Relaxed structures: Fm-3m LiF(100) on R-3 CaSnO3(10-14)

6 cells of LiF(100) on 1 of CaSnO3(10-14), with [011] along [1-210]; the film is strained by −1.9% and −3.3% in the plane and +2.0% along its normal. The learned potential PET-MAD placed the film on the substrate, for up to three pairs of terminations. DFT then relaxed up to 6 Å on each side of the interface, with the rest of the substrate held and the rest of the film rigid, and the same atoms of each slab alone.

The interface (14 Ca, 54 F, 54 Li, 42 O and 14 Sn atoms), relaxed in r2SCAN+rVV10:
178
Lattice="5.5036 0 0 0 8.1387 0 0 0 51.84" pbc="T T F"
O 3.832 0.21 6.735
O 0.91 1.284 7.445
O 5.064 5.6 7.359
Sn 5.427 7.565 7.704
Ca 5.488 3.33 7.815
Ca 2.918 5.326 8.119
Sn 2.73 0.902 8.256
O 3.362 2.914 8.456
O 1.753 7.175 8.587
O 4.33 8.088 9.353
O 1.128 4.163 9.585
O 2.09 1.298 10.26
O 3.705 5.09 10.311
Sn 2.743 3.206 10.526
Ca 2.737 7.132 10.793
Ca 0.01 0.783 11.059
Sn 0.004 4.688 11.236
O 4.544 2.817 11.445
O 0.659 6.604 11.55
O 1.628 3.708 12.196
O 3.876 7.909 12.577
O 4.838 5.008 13.236
O 0.962 0.671 13.298
Sn 0 6.93 13.528
Ca 0 2.704 13.724
Ca 2.752 4.496 14.027
Sn 2.752 0.269 14.223
O 3.418 2.191 14.514
O 1.79 6.528 14.453
O 4.379 7.429 15.174
O 1.124 3.492 15.555
O 2.086 0.591 16.214
O 3.713 4.393 16.276
Sn 2.752 2.513 16.505
Ca 2.752 6.425 16.702
Ca 0 0.079 17.005
Sn 0 3.991 17.201
O 4.542 2.111 17.43
O 0.666 5.913 17.492
O 1.628 3.012 18.151
O 3.876 7.213 18.532
O 4.838 4.312 19.192
O 0.962 8.114 19.253
Sn 0 6.234 19.483
Ca 0 2.008 19.679
Ca 2.752 3.8 19.982
Sn 2.752 7.713 20.178
O 1.79 5.833 20.408
O 3.418 1.496 20.47
O 4.379 6.734 21.129
O 1.124 2.796 21.51
O 3.725 3.684 22.215
O 2.093 8.044 22.165
Sn 2.752 1.824 22.472
Ca 2.742 5.694 22.608
Ca 0.007 7.526 22.912
Sn 5.502 3.296 23.164
O 4.56 1.416 23.372
O 0.677 5.203 23.44
O 1.641 2.362 24.141
O 3.909 6.518 24.324
O 4.781 3.618 25.163
O 0.971 7.46 25.156
Sn 5.501 5.556 25.404
Ca 5.456 1.301 25.597
Sn 2.805 7.028 25.933
Ca 2.709 3.078 26.07
O 1.76 5.217 26.349
O 3.362 0.779 26.356
O 4.324 6.132 26.917
F 0.762 2.334 27.524
Li 3.954 0.815 28.222
F 3.122 2.515 28.58
Li 1.437 1.004 28.73
Li 1.489 3.853 28.696
Li 4.207 6.418 28.749
F 2.69 7.756 28.814
F 5.497 7.944 28.808
Li 1.365 6.402 28.897
Li 4.14 3.947 29.023
F 0.089 5.008 29.023
F 2.778 5.122 29.052
F 1.416 1.119 30.744
Li 2.808 7.849 30.819
Li 0.009 7.881 30.786
F 4.176 1.086 30.947
Li 2.83 2.401 30.905
F 1.428 3.71 30.909
F 4.2 3.736 30.936
Li 0.066 5.131 30.938
Li 2.78 5.152 30.935
F 1.399 6.519 30.931
F 4.18 6.498 30.92
Li 0.047 2.394 31.098
Li 4.164 1.043 32.943
F 0.051 5.126 32.945
F 2.798 5.133 32.939
Li 1.414 6.508 32.923
Li 4.18 6.507 32.911
F 0.053 7.863 32.949
F 2.789 7.853 32.938
Li 1.433 1.046 32.986
F 0.058 2.413 32.976
F 2.795 2.413 32.953
Li 1.436 3.779 32.958
Li 4.167 3.782 32.967
F 1.424 1.065 34.977
F 4.176 1.065 34.977
Li 0.048 2.421 34.977
Li 2.8 2.421 34.977
F 1.424 3.778 34.977
F 4.176 3.778 34.977
Li 0.048 5.134 34.977
Li 2.8 5.134 34.977
F 1.424 6.491 34.977
F 4.176 6.491 34.977
Li 0.048 7.847 34.977
Li 2.8 7.847 34.977
Li 1.424 1.065 37
Li 4.176 1.065 37
F 0.048 2.421 37
F 2.8 2.421 37
Li 1.424 3.778 37
Li 4.176 3.778 37
F 0.048 5.134 37
F 2.8 5.134 37
Li 1.424 6.491 37
Li 4.176 6.491 37
F 0.048 7.847 37
F 2.8 7.847 37
F 1.424 1.065 39.024
F 4.176 1.065 39.024
Li 0.048 2.421 39.024
Li 2.8 2.421 39.024
F 1.424 3.778 39.024
F 4.176 3.778 39.024
Li 0.048 5.134 39.024
Li 2.8 5.134 39.024
F 1.424 6.491 39.024
F 4.176 6.491 39.024
Li 0.048 7.847 39.024
Li 2.8 7.847 39.024
Li 1.424 1.065 41.048
Li 4.176 1.065 41.048
F 0.048 2.421 41.048
F 2.8 2.421 41.048
Li 1.424 3.778 41.048
Li 4.176 3.778 41.048
F 0.048 5.134 41.048
F 2.8 5.134 41.048
Li 1.424 6.491 41.048
Li 4.176 6.491 41.048
F 0.048 7.847 41.048
F 2.8 7.847 41.048
F 1.427 1.065 43.077
F 4.178 1.065 43.077
Li 0.051 2.421 43.083
Li 2.803 2.421 43.083
F 1.427 3.777 43.077
F 4.178 3.777 43.077
Li 0.051 5.134 43.083
Li 2.803 5.134 43.083
F 1.427 6.49 43.077
F 4.178 6.49 43.077
Li 0.051 7.847 43.083
Li 2.803 7.847 43.083
Li 1.426 1.062 45.054
Li 4.178 1.062 45.054
F 0.052 2.421 45.136
F 2.804 2.421 45.136
Li 1.426 3.775 45.054
Li 4.178 3.775 45.054
F 0.052 5.134 45.136
F 2.804 5.134 45.136
Li 1.426 6.488 45.054
Li 4.178 6.488 45.054
F 0.052 7.847 45.136
F 2.804 7.847 45.136

The strained slab of Fm-3m LiF(100) alone (54 F and 54 Li atoms), relaxed in r2SCAN+rVV10:
108
Lattice="5.5036 0 0 0 8.1387 0 0 0 30.24" pbc="T T F"
F 0.047 2.422 6.999
F 2.799 2.422 6.999
F 0.047 5.135 6.999
F 2.799 5.135 6.999
F 0.047 7.848 6.999
F 2.799 7.848 7
Li 1.422 1.066 7.057
Li 4.175 1.066 7.057
Li 1.423 3.779 7.057
Li 4.174 3.778 7.057
Li 1.422 6.491 7.057
Li 4.175 6.491 7.057
F 1.422 1.066 9.046
F 4.174 1.066 9.046
Li 0.046 2.423 9.034
Li 2.798 2.423 9.036
F 1.422 3.779 9.046
F 4.174 3.779 9.046
Li 0.046 5.136 9.035
Li 2.798 5.136 9.036
F 1.422 6.492 9.046
F 4.174 6.492 9.046
Li 0.046 7.849 9.037
Li 2.798 7.848 9.031
Li 1.422 1.066 11.072
Li 4.173 1.066 11.071
F 0.046 2.423 11.071
F 2.797 2.423 11.071
Li 1.421 3.78 11.071
Li 4.173 3.779 11.072
F 0.046 5.136 11.071
F 2.798 5.136 11.071
Li 1.422 6.493 11.071
Li 4.173 6.492 11.072
F 0.046 7.849 11.071
F 2.798 7.849 11.072
F 1.421 1.067 13.097
F 4.173 1.067 13.097
Li 0.045 2.424 13.097
Li 2.797 2.424 13.097
F 1.421 3.78 13.097
F 4.173 3.78 13.097
Li 0.045 5.137 13.097
Li 2.797 5.137 13.097
F 1.421 6.493 13.097
F 4.173 6.493 13.097
Li 0.045 7.85 13.097
Li 2.797 7.85 13.097
Li 1.421 1.067 15.121
Li 4.173 1.067 15.121
F 0.045 2.424 15.121
F 2.797 2.424 15.121
Li 1.421 3.78 15.121
Li 4.173 3.78 15.121
F 0.045 5.137 15.121
F 2.797 5.137 15.121
Li 1.421 6.493 15.121
Li 4.173 6.493 15.121
F 0.045 7.85 15.121
F 2.797 7.85 15.121
F 1.421 1.067 17.145
F 4.173 1.067 17.145
Li 0.045 2.424 17.145
Li 2.797 2.424 17.145
F 1.421 3.78 17.145
F 4.173 3.78 17.145
Li 0.045 5.137 17.145
Li 2.797 5.137 17.145
F 1.421 6.493 17.145
F 4.173 6.493 17.145
Li 0.045 7.85 17.145
Li 2.797 7.85 17.145
Li 1.421 1.067 19.168
Li 4.173 1.067 19.168
F 0.045 2.424 19.168
F 2.797 2.424 19.168
Li 1.421 3.78 19.168
Li 4.173 3.78 19.168
F 0.045 5.137 19.168
F 2.797 5.137 19.168
Li 1.421 6.493 19.168
Li 4.173 6.493 19.168
F 0.045 7.85 19.168
F 2.797 7.85 19.168
F 1.423 1.067 21.198
F 4.175 1.067 21.198
Li 0.048 2.424 21.204
Li 2.799 2.424 21.204
F 1.423 3.78 21.198
F 4.175 3.78 21.198
Li 0.048 5.137 21.204
Li 2.799 5.137 21.204
F 1.423 6.493 21.198
F 4.175 6.493 21.198
Li 0.048 7.85 21.204
Li 2.799 7.85 21.204
Li 1.423 1.064 23.175
Li 4.175 1.064 23.175
Li 1.423 3.777 23.175
Li 4.175 3.777 23.175
Li 1.423 6.49 23.175
Li 4.175 6.49 23.175
F 0.049 2.424 23.257
F 2.801 2.424 23.257
F 0.049 5.137 23.257
F 2.801 5.137 23.257
F 0.049 7.85 23.257
F 2.801 7.85 23.257
